Relaxed point defects in AlAsO4 (P-421m)

Each is one defect in a periodic cell, named by the atoms that it adds and removes. Nearby atoms may have rearranged, and its site needn't be the most stable one. Unless it was free, the lattice is the bulk crystal's, which may come from another functional.

One O vacancy (Al16As16O63), relaxed in r2SCAN:
95
Lattice="0 8.7203 -5.6498 8.7203 0 -5.6498 0 -8.7203 -5.6498" pbc="T T T"
As 6.485 -0.056 -14.896
O 7.862 -1.336 -14.803
O 7.401 -3.513 -13.457
O 5.684 -0.856 -13.463
As 8.714 -2.185 -13.388
O 7.344 0.803 -13.449
As 8.575 2.034 -13.397
O 7.857 -5.72 -12.069
O 7.871 -1.336 -12.062
O 5.204 1.33 -12.062
O 7.934 3.05 -12.1
Al 6.548 -4.354 -11.986
O 5.257 -2.979 -12.015
O 3.561 -1.283 -12.015
Al 2.186 0.008 -11.986
Al 6.514 -0.027 -11.973
Al 6.535 4.379 -11.994
Al 8.718 -6.543 -10.63
Al 8.711 -2.156 -10.609
Al 4.396 -2.145 -10.587
O 7.399 0.859 -10.572
Al 4.385 2.171 -10.609
O 5.734 3.508 -10.555
O 7.393 5.194 -10.551
O 7.366 -7.895 -10.526
O 5.704 -5.201 -10.534
O 3.061 -3.48 -10.487
O 7.385 -3.529 -10.531
O 1.339 -0.837 -10.534
O 5.713 -0.827 -10.525
O 3.011 0.845 -10.531
O 5.205 -7.399 -9.153
As 2.189 -4.351 -9.187
As 6.524 -4.334 -9.203
As 2.207 -0.016 -9.203
As 6.564 0.024 -9.213
O 7.887 3.039 -9.152
As 2.044 4.224 -9.167
As 6.535 4.37 -9.213
O 3.519 -5.685 -9.144
O 7.917 -5.679 -9.113
O 0.856 -3.021 -9.144
O 5.212 -3.019 -9.125
O 3.521 -1.328 -9.125
O 7.846 -1.287 -9.149
O 5.254 1.305 -9.149
O 0.861 1.376 -9.113
O 3.596 2.967 -9.149
O 5.226 5.695 -9.142
O 3.027 -7.86 -7.807
O 1.335 -5.205 -7.804
O 5.709 -5.224 -7.806
O 3.029 -3.511 -7.788
O 7.362 -3.489 -7.802
O 5.688 -0.852 -7.784
O 1.317 -0.832 -7.806
O 3.051 0.822 -7.802
O 7.393 0.853 -7.801
As 4.374 2.185 -7.764
O 5.703 3.52 -7.8
As 4.355 -6.547 -7.738
As 4.368 -2.172 -7.711
O 3.112 5.292 -7.713
As 4.35 6.53 -7.698
O 0.87 1.394 -6.45
O 0.82 -7.404 -6.419
O 3.539 -5.704 -6.407
O 0.836 -3.002 -6.407
O 5.17 -3.044 -6.384
O 3.496 -1.37 -6.384
O 7.905 -1.347 -6.41
O 5.193 1.364 -6.41
O 3.464 3.018 -6.449
O 0.838 5.644 -6.449
Al 2.175 -4.365 -6.317
Al 2.199 -0.005 -6.344
Al 6.538 -0.002 -6.349
Al 2.315 4.496 -6.295
O 1.291 -5.25 -5
Al 0.034 2.214 -4.962
Al 4.342 2.189 -4.968
Al 0.009 6.523 -4.968
Al 4.293 -2.247 -4.926
O 5.675 -0.865 -4.925
O 1.328 -0.806 -4.905
O 3.014 0.853 -4.901
O 1.381 3.561 -4.914
O 2.957 -3.583 -4.818
As 2.19 -0.005 -3.564
O 0.787 -2.944 -3.5
O 3.515 -1.315 -3.492
O 0.859 1.347 -3.502
O 1.34 -0.837 -2.15
As 0.005 -2.166 -2.114
As 0.002 2.182 -2.093
